Relaxed structures from a DFT study of these cases:
- a 2-atom Ni cluster on graphene
- a single Ni adatom on graphene
- a 3-atom Ni cluster on graphene
- a 4-atom Ni cluster on graphene
- a 5-atom Ni cluster on graphene
- a 6-atom Ni cluster on graphene

They can include metastable forms and reference structures, such as a clean host or a free molecule. Learned potentials proposed many of the starting structures, and made any amorphous part.

A slab (C50Ni), relaxed in r2SCAN+rVV10:
51
Lattice="12.2745 0 0 6.1372 10.63 0 0 0 18.5" pbc="T T F"
C 2.451 0.004 2.001
C 4.91 0.016 1.996
C 7.369 0.004 2
C 9.821 0.001 2.006
C 12.273 0.001 2.007
C 1.225 0.711 2.006
C 3.681 0.714 2.001
C 6.139 0.714 2.001
C 8.594 0.711 2.005
C 11.047 0.709 2.008
C 1.228 2.126 2.007
C 3.682 2.129 2.006
C 6.138 2.129 2.006
C 8.592 2.126 2.006
C 11.047 2.125 2.007
C 2.455 2.835 2.007
C 4.91 2.836 2.007
C 7.365 2.835 2.006
C 9.819 2.832 2.006
C 12.275 2.832 2.007
C 9.818 4.247 2.002
C 12.276 4.247 2.002
C 2.457 4.25 2.006
C 4.91 4.252 2.008
C 7.363 4.25 2.006
C 11.047 4.945 1.998
C 3.683 4.96 2.007
C 6.136 4.96 2.007
C 8.588 4.956 2.002
C 13.506 4.956 2.002
C 3.685 6.377 2.006
C 6.135 6.377 2.006
C 8.578 6.37 1.998
C 11.047 6.364 1.974
C 13.516 6.37 1.997
C 4.91 7.087 2.006
C 7.359 7.085 2.001
C 9.807 7.08 1.974
C 12.287 7.079 1.973
C 14.735 7.085 2.001
C 4.91 8.504 2.006
C 7.359 8.505 2.001
C 9.807 8.511 1.973
C 12.287 8.511 1.972
C 14.735 8.505 2.001
C 6.135 9.214 2.005
C 8.578 9.221 1.997
C 11.047 9.227 1.972
C 13.516 9.221 1.996
C 15.96 9.214 2.005
Ni 11.047 7.799 3.5

A slab (C50Ni), relaxed in PBEsol:
51
Lattice="12.294 0 0 6.147 10.6469 0 0 0 18.5294" pbc="T T F"
C 2.455 0.004 2.004
C 4.918 0.017 2
C 7.381 0.005 2.003
C 9.837 0.001 2.009
C 12.293 0.001 2.009
C 1.227 0.712 2.008
C 3.686 0.715 2.004
C 6.149 0.715 2.003
C 8.608 0.712 2.007
C 11.065 0.71 2.01
C 1.229 2.13 2.009
C 3.687 2.132 2.007
C 6.147 2.132 2.007
C 8.605 2.13 2.009
C 11.065 2.128 2.01
C 2.459 2.839 2.008
C 4.918 2.84 2.009
C 7.376 2.839 2.009
C 9.834 2.836 2.009
C 12.295 2.836 2.009
C 2.461 4.257 2.009
C 4.917 4.259 2.01
C 7.374 4.257 2.009
C 9.833 4.253 2.007
C 12.296 4.253 2.006
C 3.689 4.968 2.009
C 6.146 4.968 2.01
C 8.602 4.964 2.007
C 11.064 4.952 2.004
C 13.527 4.964 2.006
C 3.691 6.387 2.008
C 6.144 6.387 2.009
C 8.591 6.38 2.004
C 11.065 6.373 1.978
C 13.538 6.38 2.002
C 4.918 7.098 2.009
C 7.37 7.097 2.006
C 9.822 7.09 1.979
C 12.307 7.091 1.976
C 14.759 7.097 2.004
C 4.918 8.517 2.009
C 7.371 8.519 2.005
C 9.822 8.525 1.977
C 12.308 8.525 1.976
C 14.759 8.519 2.004
C 6.144 9.228 2.008
C 8.591 9.236 2.001
C 11.065 9.242 1.975
C 13.539 9.236 2
C 15.986 9.228 2.008
Ni 11.066 7.811 3.477

A slab (C50Ni), relaxed in rev-vdW-DF2:
51
Lattice="12.3195 0 0 6.1598 10.669 0 0 0 18.5679" pbc="T T F"
C 2.46 0.004 2.007
C 4.928 0.016 2.002
C 7.395 0.004 2.006
C 9.857 0.001 2.014
C 12.318 0.001 2.015
C 1.23 0.713 2.013
C 3.694 0.717 2.006
C 6.162 0.717 2.006
C 8.626 0.713 2.012
C 11.088 0.711 2.016
C 1.232 2.134 2.014
C 3.695 2.137 2.012
C 6.16 2.137 2.012
C 8.624 2.134 2.014
C 11.088 2.132 2.015
C 2.464 2.845 2.014
C 4.928 2.846 2.014
C 7.392 2.845 2.014
C 9.855 2.842 2.014
C 12.32 2.842 2.014
C 2.466 4.266 2.013
C 4.928 4.268 2.016
C 7.39 4.266 2.014
C 9.854 4.262 2.009
C 12.321 4.262 2.009
C 3.697 4.978 2.015
C 6.159 4.978 2.015
C 8.62 4.975 2.009
C 11.088 4.963 2.005
C 13.555 4.975 2.008
C 3.699 6.401 2.013
C 6.157 6.401 2.014
C 8.61 6.394 2.005
C 11.088 6.387 1.985
C 13.565 6.394 2.004
C 4.928 7.113 2.014
C 7.386 7.111 2.008
C 9.844 7.106 1.984
C 12.332 7.106 1.984
C 14.789 7.111 2.007
C 4.928 8.535 2.014
C 7.386 8.536 2.008
C 9.844 8.542 1.983
C 12.332 8.542 1.982
C 14.789 8.536 2.006
C 6.157 9.247 2.013
C 16.018 9.247 2.012
C 8.61 9.254 2.003
C 11.088 9.26 1.981
C 13.565 9.254 2.002
Ni 11.088 7.827 3.532

A slab (C50Ni2, net moment 2 μB), relaxed in r2SCAN+rVV10:
52
Lattice="12.2745 0 0 6.1372 10.63 0 0 0 18.5" pbc="T T F"
C 2.453 -0.001 1.997
C 4.908 0.001 1.972
C 7.363 0.005 1.954
C 9.819 0.005 1.972
C 12.274 0.002 2.006
C 1.228 0.708 1.998
C 3.682 0.708 1.974
C 6.137 0.711 1.958
C 8.593 0.713 1.96
C 11.049 0.712 1.991
C 1.226 2.123 1.992
C 3.682 2.122 1.961
C 6.138 2.124 1.958
C 8.593 2.127 1.973
C 11.046 2.126 1.997
C 2.455 2.829 1.974
C 4.912 2.83 1.955
C 7.367 2.834 1.97
C 9.821 2.836 1.996
C 12.275 2.832 2.006
C 2.451 4.241 1.979
C 4.914 4.241 1.963
C 7.368 4.249 1.994
C 12.273 4.247 2.027
C 9.821 4.251 2.018
C 3.686 4.944 1.973
C 13.501 4.947 2.026
C 6.144 4.956 1.996
C 8.595 4.961 2.02
C 11.046 4.96 2.037
C 3.689 6.368 1.999
C 6.149 6.372 2.041
C 8.593 6.377 2.038
C 11.041 6.377 2.047
C 7.37 7.088 2.047
C 9.818 7.088 2.038
C 12.262 7.093 2.042
C 14.722 7.098 2.004
C 7.365 8.505 2.037
C 9.817 8.504 2.021
C 12.268 8.508 1.998
C 14.726 8.521 1.97
C 17.185 8.517 2.024
C 6.138 9.216 2.026
C 8.591 9.213 2.02
C 11.044 9.216 1.995
C 13.499 9.223 1.963
C 15.96 9.224 1.977
C 13.493 6.373 2.058
C 4.918 7.091 2.056
Ni 4.152 6.464 3.947
Ni 14.243 6.928 3.954

A slab (C50Ni2, net moment 2 μB), relaxed in r2SCAN+rVV10:
52
Lattice="12.2745 0 0 6.1372 10.63 0 0 0 18.5" pbc="T T F"
C 9.817 -0.001 2.009
C 1.221 0.705 1.97
C 3.691 0.705 1.967
C 6.141 0.708 2.001
C 8.593 0.709 2.01
C 11.045 0.708 2.002
C 3.69 2.131 1.97
C 6.14 2.127 2.001
C 8.591 2.125 2.01
C 11.043 2.126 2
C 13.492 2.131 1.967
C 2.455 2.844 1.967
C 4.921 2.841 1.994
C 7.367 2.836 2.008
C 9.819 2.836 2.008
C 12.265 2.841 1.992
C 4.911 4.254 2.001
C 7.365 4.252 2.01
C 9.818 4.252 2.009
C 12.271 4.254 1.998
C 14.728 4.263 1.993
C 3.683 4.964 2.001
C 6.139 4.962 2.008
C 8.593 4.961 2.011
C 11.046 4.962 2.006
C 13.502 4.965 1.999
C 3.682 6.379 2.009
C 6.136 6.378 2.01
C 8.592 6.377 2.009
C 11.047 6.378 2.008
C 13.501 6.38 2.007
C 4.911 7.088 2.01
C 7.365 7.085 2.008
C 9.821 7.085 2.006
C 12.275 7.087 2.008
C 14.73 7.088 2.01
C 4.908 8.503 2.01
C 7.364 8.5 2.001
C 9.819 8.5 1.998
C 12.275 8.503 2.007
C 14.729 8.504 2.012
C 6.136 9.211 2.002
C 8.593 9.201 1.992
C 11.05 9.211 1.999
C 13.503 9.213 2.01
C 15.957 9.213 2.011
C 8.592 10.62 1.966
C 11.056 10.624 1.993
C 13.503 10.629 2.008
C 18.401 10.624 1.996
Ni 2.455 1.418 3.633
Ni 2.434 1.412 5.763

A slab (C50Ni2, net moment 2 μB), relaxed in r2SCAN+rVV10:
52
Lattice="12.2745 0 0 6.1372 10.63 0 0 0 18.5" pbc="T T F"
C 4.917 0.002 2.006
C 7.365 0 1.969
C 9.814 -0.001 1.971
C 3.699 0.718 2.035
C 6.14 0.71 1.981
C 8.59 0.709 1.967
C 11.039 0.71 1.988
C 3.69 2.131 2.006
C 6.14 2.127 1.979
C 8.592 2.126 1.971
C 11.044 2.128 1.986
C 13.499 2.142 2.033
C 2.456 2.841 2.015
C 4.913 2.837 1.984
C 7.366 2.834 1.975
C 9.819 2.834 1.976
C 12.271 2.841 2.002
C 2.456 4.256 1.992
C 4.91 4.253 1.981
C 7.365 4.25 1.985
C 9.821 4.251 1.982
C 12.274 4.256 1.987
C 3.683 4.962 1.982
C 6.137 4.957 1.987
C 8.593 4.957 1.992
C 11.047 4.96 1.981
C 13.502 4.962 1.985
C 3.682 6.378 1.976
C 6.133 6.372 2.002
C 8.594 6.372 2.015
C 11.051 6.376 1.984
C 13.503 6.379 1.975
C 4.906 7.085 1.986
C 7.362 7.071 2.034
C 9.827 7.081 2.006
C 12.277 7.086 1.978
C 14.729 7.087 1.971
C 9.836 8.494 2.034
C 12.277 8.503 1.98
C 14.727 8.503 1.966
C 17.176 8.503 1.988
C 6.118 9.215 2.023
C 11.054 9.21 2.006
C 13.503 9.213 1.969
C 15.951 9.213 1.971
C 18.393 10.628 2.023
C 2.466 0.013 2.122
C 1.217 0.716 2.086
C 7.354 8.497 2.086
C 8.604 9.2 2.122
Ni 1.791 0.403 4.003
Ni 7.921 8.812 4.004

A slab (C50Ni2, net moment 2 μB), relaxed in r2SCAN+rVV10:
52
Lattice="12.2745 0 0 6.1372 10.63 0 0 0 18.5" pbc="T T F"
C -0.001 -0.001 1.97
C 4.909 0 1.987
C 7.366 0.004 1.99
C 9.821 0.005 1.979
C 1.226 0.703 1.979
C 3.682 0.705 1.99
C 6.138 0.709 1.987
C 8.594 0.712 1.981
C 11.048 0.71 1.97
C 1.224 2.119 1.996
C 3.682 2.119 2.011
C 6.141 2.125 1.99
C 8.595 2.128 1.974
C 11.048 2.126 1.97
C 2.453 2.817 2.031
C 4.916 2.832 2.011
C 7.368 2.835 1.981
C 9.82 2.835 1.969
C 12.272 2.83 1.984
C 4.927 4.245 2.031
C 12.268 4.248 1.995
C 7.37 4.25 1.979
C 9.82 4.253 1.97
C 6.145 4.96 1.996
C 8.594 4.961 1.97
C 11.042 4.962 1.984
C 13.484 4.951 2.046
C 3.7 6.388 2.046
C 6.143 6.377 1.984
C 8.591 6.378 1.97
C 11.039 6.379 1.996
C 4.917 7.091 1.996
C 7.365 7.086 1.971
C 9.814 7.088 1.979
C 12.258 7.094 2.031
C 4.912 8.509 1.984
C 7.364 8.504 1.969
C 9.816 8.504 1.981
C 12.269 8.507 2.011
C 14.731 8.522 2.031
C 6.136 9.213 1.971
C 8.589 9.211 1.974
C 11.043 9.214 1.99
C 13.502 9.219 2.011
C 15.96 9.22 1.997
C 8.591 10.627 1.981
C 14.72 4.241 2.099
C 3.696 4.963 2.099
C 13.488 6.376 2.099
C 14.738 7.098 2.1
Ni 3.01 4.704 3.999
Ni 14.171 6.631 3.999

A slab (C50Ni2, net moment 2 μB), relaxed in r2SCAN+rVV10:
52
Lattice="12.2745 0 0 6.1372 10.63 0 0 0 18.5" pbc="T T F"
C 0.008 0.005 1.97
C 2.458 0.001 2.001
C 4.91 0 2.01
C 7.361 0.001 2.002
C 9.812 0.005 1.974
C 1.238 0.714 1.995
C 3.684 0.709 2.008
C 6.136 0.709 2.009
C 8.582 0.714 1.997
C 11.047 0.719 1.974
C 1.23 2.128 2.002
C 3.683 2.127 2.01
C 6.137 2.127 2.01
C 8.59 2.128 2.002
C 11.047 2.138 1.997
C 2.456 2.836 2.009
C 4.91 2.835 2.011
C 7.363 2.836 2.008
C 9.819 2.838 2.002
C 12.275 2.838 2.002
C 2.455 4.252 2.01
C 4.91 4.251 2.009
C 7.365 4.252 2.008
C 9.819 4.254 2.008
C 12.275 4.254 2.009
C 3.682 4.959 2.007
C 6.138 4.959 2.006
C 8.592 4.961 2.008
C 11.047 4.961 2.01
C 13.502 4.961 2.01
C 3.682 6.375 1.999
C 6.138 6.375 1.997
C 8.593 6.377 2.005
C 11.047 6.378 2.011
C 13.501 6.377 2.008
C 4.91 7.075 1.99
C 7.367 7.085 1.997
C 9.82 7.086 2.008
C 12.274 7.086 2.01
C 14.727 7.085 2
C 4.91 8.495 1.965
C 7.375 8.498 1.989
C 9.821 8.503 2.006
C 12.273 8.503 2.008
C 14.719 8.498 1.994
C 6.146 9.208 1.964
C 8.595 9.211 1.998
C 11.047 9.213 2.009
C 13.499 9.211 2.001
C 15.949 9.208 1.968
Ni 17.186 9.92 3.632
Ni 17.203 9.879 5.758

A slab (C50Ni2, net moment 2 μB), relaxed in PBEsol:
52
Lattice="12.294 0 0 6.147 10.6469 0 0 0 18.5294" pbc="T T F"
C 4.918 0 1.978
C 7.377 0.003 1.984
C 9.837 0.006 1.977
C 1.228 0.704 1.977
C 3.688 0.706 1.984
C 6.148 0.71 1.978
C 8.607 0.713 1.976
C 11.066 0.711 1.966
C 1.227 2.121 2.002
C 3.689 2.122 2.014
C 6.15 2.128 1.984
C 8.609 2.131 1.968
C 11.066 2.13 1.968
C 2.457 2.819 2.044
C 4.924 2.835 2.014
C 7.38 2.839 1.976
C 9.836 2.84 1.965
C 12.292 2.834 1.989
C 4.936 4.251 2.044
C 7.383 4.257 1.977
C 9.836 4.26 1.968
C 12.286 4.254 2.008
C 6.156 4.967 2.002
C 8.607 4.969 1.966
C 11.059 4.97 1.989
C 6.152 6.388 1.99
C 8.604 6.388 1.966
C 11.056 6.39 2.002
C 4.925 7.102 2.008
C 7.376 7.097 1.968
C 9.829 7.1 1.977
C 12.276 7.106 2.044
C 7.375 8.517 1.965
C 9.832 8.518 1.976
C 12.288 8.521 2.014
C 14.755 8.537 2.044
C 17.213 8.523 1.99
C 6.145 9.227 1.968
C 8.602 9.226 1.968
C 11.062 9.229 1.984
C 13.523 9.234 2.014
C 15.985 9.236 2.002
C 6.146 10.646 1.966
C 8.605 10.644 1.976
C 14.743 4.246 2.124
C 3.704 4.97 2.125
C 13.504 4.957 2.07
C 3.707 6.399 2.07
C 13.508 6.386 2.124
C 14.762 7.11 2.125
Ni 3.008 4.723 3.978
Ni 14.201 6.631 3.978

A slab (C50Ni2, net moment 2 μB), relaxed in rev-vdW-DF2:
52
Lattice="12.3195 0 0 6.1598 10.669 0 0 0 18.5679" pbc="T T F"
C -0.001 -0.001 1.978
C 4.927 0 1.995
C 7.393 0.004 1.997
C 9.857 0.005 1.986
C 1.23 0.706 1.986
C 3.695 0.708 1.998
C 6.16 0.712 1.995
C 8.625 0.714 1.988
C 11.089 0.712 1.978
C 1.229 2.126 2.004
C 3.696 2.127 2.018
C 6.163 2.133 1.997
C 8.626 2.135 1.981
C 11.088 2.134 1.977
C 2.462 2.827 2.038
C 4.934 2.842 2.018
C 7.395 2.845 1.988
C 9.856 2.845 1.976
C 12.317 2.84 1.991
C 4.945 4.26 2.038
C 7.397 4.266 1.986
C 9.856 4.269 1.977
C 12.313 4.264 2.003
C 6.168 4.978 2.004
C 8.625 4.979 1.978
C 11.082 4.98 1.991
C 6.165 6.401 1.991
C 8.622 6.401 1.978
C 11.08 6.403 2.004
C 4.935 7.117 2.003
C 7.391 7.112 1.978
C 9.85 7.114 1.986
C 12.303 7.12 2.038
C 4.93 8.54 1.991
C 7.391 8.535 1.977
C 9.852 8.535 1.989
C 12.314 8.539 2.019
C 14.785 8.554 2.038
C 6.159 9.247 1.978
C 8.621 9.245 1.982
C 11.084 9.248 1.998
C 13.552 9.253 2.018
C 16.018 9.254 2.004
C 8.622 10.666 1.989
C 14.775 4.257 2.107
C 3.71 4.981 2.107
C 13.534 4.969 2.053
C 3.714 6.412 2.054
C 13.537 6.399 2.107
C 14.792 7.124 2.107
Ni 3.021 4.721 4.014
Ni 14.223 6.656 4.014

A slab (C50Ni2, net moment 2 μB), relaxed in PBEsol:
52
Lattice="12.294 0 0 6.147 10.6469 0 0 0 18.5294" pbc="T T F"
C 0.008 0.004 1.989
C 2.462 0.001 2.005
C 4.918 0 2.009
C 7.373 0.002 2.006
C 9.827 0.005 1.99
C 1.24 0.716 2.005
C 3.69 0.711 2.009
C 6.145 0.711 2.009
C 8.595 0.716 2.006
C 11.065 0.719 1.993
C 1.232 2.131 2.007
C 3.689 2.13 2.01
C 6.146 2.13 2.01
C 8.603 2.132 2.008
C 11.065 2.141 2.008
C 2.46 2.84 2.009
C 4.918 2.84 2.011
C 7.375 2.841 2.01
C 9.835 2.843 2.008
C 12.294 2.842 2.008
C 2.458 4.259 2.008
C 4.918 4.258 2.008
C 7.377 4.259 2.009
C 9.835 4.261 2.01
C 12.294 4.26 2.009
C 3.687 4.967 2.006
C 6.147 4.966 2.006
C 8.606 4.969 2.009
C 11.065 4.97 2.01
C 13.523 4.969 2.009
C 3.688 6.385 2
C 6.148 6.385 2
C 8.608 6.387 2.006
C 11.065 6.388 2.009
C 13.522 6.387 2.006
C 4.918 7.085 1.994
C 7.379 7.095 2
C 9.836 7.098 2.007
C 12.293 7.098 2.007
C 14.75 7.096 2.001
C 4.918 8.507 1.971
C 7.387 8.511 1.995
C 9.837 8.518 2.006
C 12.293 8.518 2.006
C 14.743 8.511 1.996
C 6.156 9.222 1.975
C 8.609 9.226 2.002
C 11.065 9.228 2.008
C 13.521 9.226 2.003
C 15.974 9.222 1.974
Ni 17.213 9.919 3.627
Ni 17.223 9.846 5.749

A slab (C50Ni2, net moment 2 μB), relaxed in rev-vdW-DF2:
52
Lattice="12.3195 0 0 6.1598 10.669 0 0 0 18.5679" pbc="T T F"
C 0.007 0.004 1.976
C 2.466 0.001 2.006
C 4.928 0 2.017
C 7.389 0.001 2.009
C 9.848 0.004 1.977
C 1.241 0.717 1.999
C 3.697 0.712 2.015
C 6.158 0.712 2.017
C 8.614 0.717 2.002
C 11.087 0.72 1.975
C 1.234 2.136 2.007
C 3.696 2.134 2.018
C 6.159 2.134 2.019
C 8.621 2.136 2.009
C 11.088 2.144 1.999
C 2.465 2.846 2.015
C 4.928 2.845 2.02
C 7.391 2.846 2.017
C 9.855 2.848 2.008
C 12.32 2.848 2.007
C 2.464 4.268 2.017
C 4.928 4.267 2.018
C 7.392 4.268 2.017
C 9.855 4.269 2.016
C 12.32 4.269 2.015
C 3.696 4.978 2.015
C 6.16 4.977 2.015
C 8.624 4.979 2.017
C 11.088 4.98 2.017
C 13.551 4.979 2.017
C 3.695 6.399 2.008
C 6.16 6.399 2.007
C 8.625 6.4 2.014
C 11.088 6.402 2.019
C 13.55 6.4 2.015
C 4.928 7.102 1.999
C 7.394 7.111 2.006
C 9.856 7.112 2.016
C 12.319 7.112 2.017
C 14.781 7.111 2.008
C 4.928 8.527 1.976
C 7.401 8.53 1.996
C 9.857 8.535 2.014
C 12.318 8.535 2.015
C 14.774 8.53 2
C 6.168 9.242 1.973
C 8.626 9.245 2.005
C 11.088 9.247 2.016
C 13.549 9.246 2.008
C 16.008 9.242 1.975
Ni 17.252 9.955 3.684
Ni 17.265 9.949 5.824

A slab (C50Ni3, net moment 2 μB), relaxed in r2SCAN+rVV10:
53
Lattice="12.2745 0 0 6.1372 10.63 0 0 0 18.5" pbc="T T F"
C 0.001 0.001 1.98
C 2.453 0.001 1.983
C 4.905 0.006 2.006
C 7.365 0.018 2.019
C 9.826 0.008 1.994
C 1.227 0.709 1.979
C 3.681 0.71 1.989
C 6.135 0.716 2.005
C 8.597 0.719 1.996
C 11.051 0.712 1.98
C 1.227 2.124 1.981
C 3.683 2.126 1.984
C 6.137 2.128 1.988
C 8.593 2.131 1.982
C 11.046 2.128 1.979
C 2.456 2.83 1.984
C 4.91 2.833 1.983
C 7.365 2.837 1.981
C 9.821 2.836 1.979
C 12.274 2.832 1.984
C 2.458 4.242 1.996
C 4.913 4.248 1.983
C 12.271 4.245 1.998
C 7.364 4.252 1.978
C 9.818 4.251 1.982
C 13.502 4.943 2.014
C 3.689 4.953 1.995
C 6.139 4.96 1.98
C 8.591 4.96 1.978
C 11.043 4.954 1.997
C 3.698 6.37 2.013
C 6.14 6.377 1.983
C 8.587 6.377 1.98
C 11.032 6.369 2.013
C 4.918 7.086 1.998
C 7.364 7.088 1.979
C 9.809 7.085 1.994
C 4.918 8.505 1.998
C 7.364 8.503 1.979
C 9.809 8.505 1.997
C 6.14 9.214 1.984
C 8.587 9.214 1.983
C 11.031 9.222 2.02
C 15.973 9.222 2.014
C 13.506 6.361 2.066
C 12.258 7.081 2.064
C 14.742 7.075 2.066
C 12.257 8.508 2.076
C 14.743 8.516 2.065
C 13.508 9.229 2.075
Ni 12.207 7.807 4.048
Ni 14.154 8.92 4.048
Ni 14.135 6.692 4.056

A slab (C50Ni3, net moment 2 μB), relaxed in r2SCAN+rVV10:
53
Lattice="12.2745 0 0 6.1372 10.63 0 0 0 18.5" pbc="T T F"
C 12.274 0.002 1.944
C 1.228 0.707 1.945
C 13.498 2.122 1.944
C 6.141 9.217 1.943
C 7.364 0.002 2.038
C 9.819 0.005 1.987
C 3.683 0.704 1.989
C 6.138 0.706 2.038
C 8.592 0.712 2.018
C 11.048 0.711 1.96
C 3.68 2.117 1.995
C 6.139 2.12 2.049
C 8.59 2.128 2.017
C 11.044 2.127 1.965
C 2.45 2.827 1.958
C 4.912 2.818 2.048
C 7.367 2.835 2.038
C 9.819 2.836 1.991
C 12.272 2.833 1.952
C 12.268 4.249 1.97
C 14.715 4.239 1.978
C 7.368 4.254 2.029
C 9.818 4.252 1.995
C 3.676 4.948 2.037
C 6.151 4.967 2.036
C 8.595 4.963 2.006
C 11.045 4.96 1.989
C 13.493 4.956 1.984
C 3.688 6.389 2.034
C 6.146 6.383 1.983
C 8.595 6.378 1.989
C 11.044 6.376 2.006
C 13.488 6.371 2.036
C 4.924 7.1 1.977
C 7.371 7.09 1.97
C 9.821 7.087 1.995
C 12.271 7.085 2.03
C 4.915 8.512 1.956
C 7.367 8.506 1.952
C 9.82 8.503 1.992
C 12.273 8.504 2.039
C 14.728 8.52 2.048
C 8.595 9.212 1.965
C 11.049 9.211 2.018
C 13.501 9.218 2.05
C 15.959 9.222 1.993
C 8.591 10.628 1.961
C 11.047 10.627 2.019
C 4.918 4.244 2.07
C 14.721 7.094 2.072
Ni 4.179 4.665 3.959
Ni 15.51 6.703 3.956
Ni 3.696 5.684 5.922

A slab (C50Ni3, net moment 2.1 μB), relaxed in r2SCAN+rVV10:
53
Lattice="12.2745 0 0 6.1372 10.63 0 0 0 18.5" pbc="T T F"
C 7.363 -0.001 1.979
C 3.693 0.707 1.997
C 6.139 0.71 1.974
C 8.584 0.709 1.998
C 3.693 2.127 1.994
C 6.138 2.125 1.973
C 8.584 2.127 1.998
C 2.47 2.843 2.018
C 4.914 2.836 1.976
C 7.362 2.836 1.979
C 9.804 2.844 2.018
C 2.459 4.259 1.998
C 4.911 4.253 1.974
C 7.363 4.253 1.976
C 9.813 4.26 1.996
C 12.275 4.27 2.017
C 3.684 4.962 1.979
C 6.137 4.96 1.973
C 8.588 4.964 1.98
C 11.044 4.97 1.996
C 13.506 4.968 1.998
C 3.681 6.377 1.974
C 6.137 6.376 1.978
C 8.592 6.379 1.98
C 11.046 6.383 1.98
C 13.502 6.381 1.979
C 4.908 7.081 1.978
C 7.365 7.084 1.986
C 9.819 7.087 1.98
C 12.275 7.089 1.976
C 14.729 7.085 1.973
C 4.905 8.494 1.996
C 7.367 8.497 2.009
C 9.822 8.503 1.986
C 12.275 8.504 1.972
C 14.726 8.501 1.975
C 6.136 9.193 2.024
C 8.598 9.207 2.009
C 11.049 9.212 1.978
C 13.5 9.212 1.974
C 15.95 9.204 1.993
C 8.609 10.621 2.025
C 11.053 10.628 1.979
C 15.941 10.621 2.017
C 1.245 0.705 2.092
C 11.033 0.697 2.074
C 1.245 2.132 2.074
C 11.034 2.138 2.08
C 12.271 2.852 2.079
C 6.132 10.613 2.09
Ni 11.63 0.261 4.052
Ni 1.305 1.384 4.063
Ni 11.642 2.494 4.074

A slab (C50Ni3, net moment 2 μB), relaxed in r2SCAN+rVV10:
53
Lattice="12.2745 0 0 6.1372 10.63 0 0 0 18.5" pbc="T T F"
C 8.593 6.383 1.944
C 9.82 7.086 1.944
C 9.816 8.501 1.942
C 8.589 9.211 1.95
C 0.001 -0.001 1.992
C 1.225 0.709 1.992
C 3.673 0.702 1.985
C 8.611 0.698 2.044
C 11.053 0.709 2.012
C 3.664 2.122 2.033
C 6.123 2.134 2.048
C 11.055 2.126 2.019
C 13.499 2.125 2.011
C 2.448 2.836 2.027
C 4.893 2.845 2.05
C 9.836 2.841 2.028
C 12.278 2.836 2.011
C 4.904 4.271 2.034
C 7.368 4.274 1.981
C 9.826 4.258 1.985
C 12.276 4.252 2.003
C 14.726 4.254 2.025
C 3.678 4.966 2.027
C 6.138 4.972 1.989
C 8.595 4.969 1.96
C 11.05 4.962 1.98
C 13.502 4.961 2.01
C 6.137 6.385 1.972
C 11.047 6.378 1.962
C 13.502 6.376 2.002
C 15.956 6.382 2.011
C 4.909 7.089 1.991
C 7.365 7.09 1.951
C 12.274 7.084 1.979
C 14.73 7.083 2.01
C 4.911 8.504 1.991
C 7.363 8.505 1.955
C 12.273 8.495 1.979
C 14.734 8.497 2.016
C 6.138 9.212 1.977
C 11.041 9.206 1.954
C 13.505 9.195 2.02
C 15.96 9.207 2.01
C 8.586 10.626 1.971
C 11.03 10.617 1.971
C 15.966 10.625 2.02
C 6.128 0.695 2.051
C 8.61 2.125 2.065
C 7.372 2.849 2.064
C 13.512 10.615 2.054
Ni 6.734 0.46 3.976
Ni 7.856 2.424 3.992
Ni 5.531 2.451 3.965

A slab (C50Ni3, net moment 2 μB), relaxed in r2SCAN+rVV10:
53
Lattice="12.2745 0 0 6.1372 10.63 0 0 0 18.5" pbc="T T F"
C 4.91 0.001 1.986
C 1.242 0.7 2.032
C 3.686 0.71 1.994
C 6.135 0.709 1.986
C 8.584 0.707 2.002
C 3.69 2.128 2
C 6.139 2.126 1.986
C 8.588 2.125 1.996
C 11.032 2.135 2.034
C 2.47 2.843 2.015
C 4.915 2.836 1.99
C 7.365 2.834 1.987
C 9.813 2.838 2.004
C 2.462 4.257 1.997
C 4.914 4.252 1.987
C 7.366 4.251 1.986
C 9.819 4.256 1.996
C 12.274 4.27 2.018
C 3.686 4.962 1.986
C 6.14 4.959 1.985
C 8.593 4.961 1.987
C 11.044 4.968 2.002
C 13.503 4.969 1.998
C 3.683 6.378 1.983
C 6.139 6.375 1.987
C 8.594 6.377 1.987
C 11.046 6.384 1.991
C 13.502 6.382 1.987
C 4.91 7.083 1.987
C 7.366 7.081 1.99
C 9.818 7.088 1.987
C 12.272 7.09 1.988
C 14.729 7.087 1.983
C 4.909 8.496 1.998
C 7.367 8.496 2.001
C 9.819 8.504 1.987
C 12.272 8.506 1.985
C 14.726 8.502 1.987
C 6.138 9.195 2.016
C 8.593 9.208 1.995
C 11.045 9.213 1.985
C 13.498 9.213 1.988
C 15.95 9.207 1.998
C 8.599 10.626 2.003
C 13.497 10.628 1.99
C 15.941 10.621 2.018
C 11.033 0.708 2.059
C 1.242 2.126 2.053
C 12.268 2.847 2.058
C 6.144 10.618 2.054
Ni 11.71 0.463 3.956
Ni 12.824 2.392 3.955
Ni 12.174 1.483 5.907

A slab (C50Ni3, net moment 2 μB), relaxed in PBEsol:
53
Lattice="12.294 0 0 6.147 10.6469 0 0 0 18.5294" pbc="T T F"
C 8.607 6.393 1.929
C 11.065 6.388 1.942
C 7.377 7.101 1.939
C 9.836 7.097 1.924
C 7.375 8.519 1.943
C 9.832 8.514 1.926
C 8.603 9.225 1.937
C 11.059 9.219 1.948
C 0.001 -0.001 1.99
C 1.227 0.71 1.989
C 3.678 0.703 1.993
C 11.071 0.71 2.019
C 3.669 2.125 2.05
C 11.073 2.129 2.025
C 13.52 2.128 2.011
C 2.451 2.84 2.033
C 9.854 2.847 2.041
C 12.298 2.841 2.009
C 7.381 4.281 1.993
C 9.843 4.265 1.979
C 12.296 4.259 1.994
C 14.75 4.261 2.028
C 3.683 4.975 2.034
C 6.148 4.981 1.998
C 8.611 4.978 1.955
C 11.068 4.971 1.965
C 13.524 4.969 2.003
C 6.147 6.395 1.969
C 13.524 6.386 1.993
C 15.982 6.392 2.011
C 4.917 7.1 1.99
C 12.294 7.095 1.964
C 14.753 7.094 2.008
C 4.919 8.517 1.99
C 12.292 8.508 1.974
C 14.758 8.51 2.023
C 6.147 9.227 1.972
C 13.526 9.208 2.034
C 15.985 9.222 2.018
C 8.6 10.644 1.966
C 11.047 10.632 1.984
C 15.992 10.642 2.037
C 6.136 0.694 2.073
C 8.625 0.699 2.076
C 6.134 2.137 2.087
C 8.625 2.129 2.094
C 4.897 2.851 2.081
C 7.385 2.857 2.084
C 4.912 4.278 2.052
C 13.534 10.631 2.085
Ni 5.559 2.455 3.949
Ni 6.741 0.468 3.961
Ni 7.872 2.431 3.974
